Relaxed surfaces of Pt2SnSb3 (P21)

Miller indices refer to the conventional cell with roughly a = 6.5 Å, b = 6.5 Å, c = 6.5 Å, beta = 90.1°. A slab's termination, or an adsorbate's site, needn't be the most stable one. Unless it was free, the lattice is the bulk crystal's, which may come from another functional.

A (001) slab (8 Pt, 12 Sb and 4 Sn atoms), relaxed in r2SCAN:
24
Lattice="6.5482 0 0 0 6.5452 0 0 0 25.5734" pbc="T T F"
Sb 5.526 5.546 7.196
Sn 2.237 4.205 7.565
Pt 6.444 3.251 8.146
Pt 3.259 6.506 8.148
Sb 0.752 0.76 8.654
Sb 4.081 2.382 8.657
Sb 4.246 5.717 10.45
Sb 0.929 4.118 10.452
Pt 3.364 3.28 11.116
Pt 0.112 0.018 11.19
Sb 2.55 0.866 11.943
Sn 5.794 2.443 11.992
Sn 2.52 4.169 13.582
Sb 5.824 5.746 13.631
Pt 3.386 0.048 14.383
Pt 0.089 3.332 14.457
Sb 0.972 0.895 15.124
Sb 4.203 2.494 15.122
Sb 0.806 4.23 16.916
Sb 4.026 5.852 16.919
Pt 6.533 0.106 17.425
Pt 3.17 3.361 17.427
Sn 5.511 2.407 18.009
Sb 2.251 1.066 18.377

A (010) slab (8 Pt, 12 Sb and 4 Sn atoms), relaxed in r2SCAN with the first 12 atoms held:
24
Lattice="6.4562 0 0 -0.0339 6.5451 0 0 0 25.7862" pbc="T T F"
Sb 0.805 0.833 10.445
Sn 5.608 4.125 10.414
Pt 4.843 0.014 11.267
Pt 1.619 3.274 11.252
Sb 4.063 2.448 12.098
Sb 2.384 5.728 12.073
Sn 0.814 2.42 13.688
Sb 5.617 5.712 13.719
Pt 4.803 3.271 14.526
Pt 1.579 6.531 14.541
Sb 4.038 0.818 15.347
Sb 2.36 4.097 15.372
Sb 5.75 5.345 7.199
Sn 0.658 2.034 7.44
Pt 4.826 3.055 8.123
Pt 1.578 6.27 8.196
Sb 4.088 0.571 8.719
Sb 2.407 3.881 8.723
Sb 0.8 0.499 17.067
Sn 5.567 3.778 17.094
Pt 1.625 2.931 17.578
Pt 4.76 6.259 17.589
Sb 2.5 5.244 18.492
Sb 3.877 1.977 18.592

A (100) slab (8 Pt, 12 Sb and 4 Sn atoms), relaxed in r2SCAN with the first 12 atoms held:
24
Lattice="6.4562 0 0 0 6.5482 0 0 0 25.783" pbc="T T F"
Sb 5.617 4.087 10.432
Sb 2.384 5.733 10.448
Pt 1.579 3.265 11.251
Pt 4.81 6.539 11.279
Sb 0.771 0.813 12.098
Sb 4.005 2.459 12.083
Sn 0.78 4.118 13.685
Sb 4.029 5.708 13.713
Pt 1.585 0.006 14.539
Pt 4.77 3.28 14.536
Sn 5.574 0.844 15.39
Sb 2.326 2.434 15.362
Sb 3.711 5.542 7.083
Sn 0.395 4.263 7.417
Pt 1.481 6.519 8.13
Pt 4.548 3.283 8.179
Sn 5.394 0.753 8.71
Sb 2.169 2.421 8.709
Sb 5.229 4.075 17.062
Sb 1.99 5.718 17.053
Pt 1.192 3.221 17.57
Pt 4.417 6.543 17.612
Sb 0.253 0.917 18.516
Sb 3.485 2.307 18.492

A (11-1) slab (12 Pt, 18 Sb and 6 Sn atoms), relaxed in r2SCAN with the first 12 atoms held:
36
Lattice="9.1697 0 0 -4.5218 8.0072 0 0 0 24.6749" pbc="T T F"
Sb 4.719 3.935 10.909
Sb 1.284 5.974 10.933
Sb -4.467 7.977 10.962
Sb 3.538 0.631 11.858
Pt 1.245 1.951 12.334
Pt 5.825 1.977 12.345
Pt -0.993 5.965 12.349
Pt 3.597 5.964 12.321
Sb -1.032 3.287 12.803
Sn 2.424 3.958 13.704
Sb -3.286 5.967 13.752
Sn 2.477 8.006 13.766
Sb 0.979 1.8 7.517
Sb 5.859 2.309 7.483
Sb -0.886 5.853 7.516
Sb 3.577 5.964 8.032
Pt -1.02 3.314 8.542
Pt 3.538 3.274 8.615
Pt -3.301 7.303 8.592
Pt 1.275 7.265 8.612
Sb 3.529 0.619 9.005
Sn 6.954 1.275 9.989
Sb 1.262 3.324 10.022
Sn -2.195 5.323 10.057
Sb 1.213 0.621 14.717
Sb 4.716 2.628 14.65
Sb 0.166 6.679 14.707
Sb -0.886 3.366 15.705
Pt 8.097 0.711 16.047
Pt 3.501 0.688 16.12
Pt 5.867 4.585 16.075
Pt 1.382 4.743 16.06
Sb 3.613 6.092 16.704
Sb 5.875 1.817 17.206
Sn -1.774 6.393 17.179
Sn 2.442 2.758 17.306
